Relaxed structures: HfS2 on PtSeS

In the stack, the two sheets are strained by up to about 3% to share a cell.

The stack (Hf7Pt7S21Se7), relaxed in r2SCAN+rVV10:
42
Lattice="9.5711 0 0 -4.7856 8.2888 0 0 0 22.7375" pbc="T T F"
Se 2.051 0.396 7.006
Se 8.203 1.578 7.006
Se 4.786 2.763 7.004
Se 1.368 3.947 7.006
Se -2.051 5.131 7.006
Se 4.102 6.315 7.007
Se 0.683 7.5 7.005
Pt 0 0 8.356
Pt 6.152 1.184 8.353
Pt 2.735 2.369 8.353
Pt -0.684 3.552 8.352
Pt 5.47 4.736 8.354
Pt 2.051 5.921 8.353
Pt -1.368 7.105 8.353
S 4.101 0.789 9.574
S 0.689 1.974 9.569
S 6.838 3.153 9.573
S 3.419 4.347 9.57
S -0.003 5.525 9.562
S -3.419 6.707 9.575
S 2.731 7.897 9.573
S 5.782 0.959 12.854
S -0.377 2.144 12.86
S 3.042 3.324 12.86
S 6.464 4.515 12.857
S 0.313 5.697 12.869
S 3.731 6.878 12.855
S -2.425 8.064 12.854
Hf 0.31 0.17 14.298
Hf 3.728 1.354 14.299
Hf 7.147 2.538 14.3
Hf 0.994 3.722 14.299
Hf 4.412 4.907 14.299
Hf -1.741 6.09 14.299
Hf 1.677 7.275 14.299
S 7.83 0.564 15.742
S 1.677 1.748 15.742
S 5.096 2.933 15.742
S -1.058 4.117 15.742
S 2.363 5.3 15.742
S 5.778 6.487 15.743
S -0.374 7.672 15.742
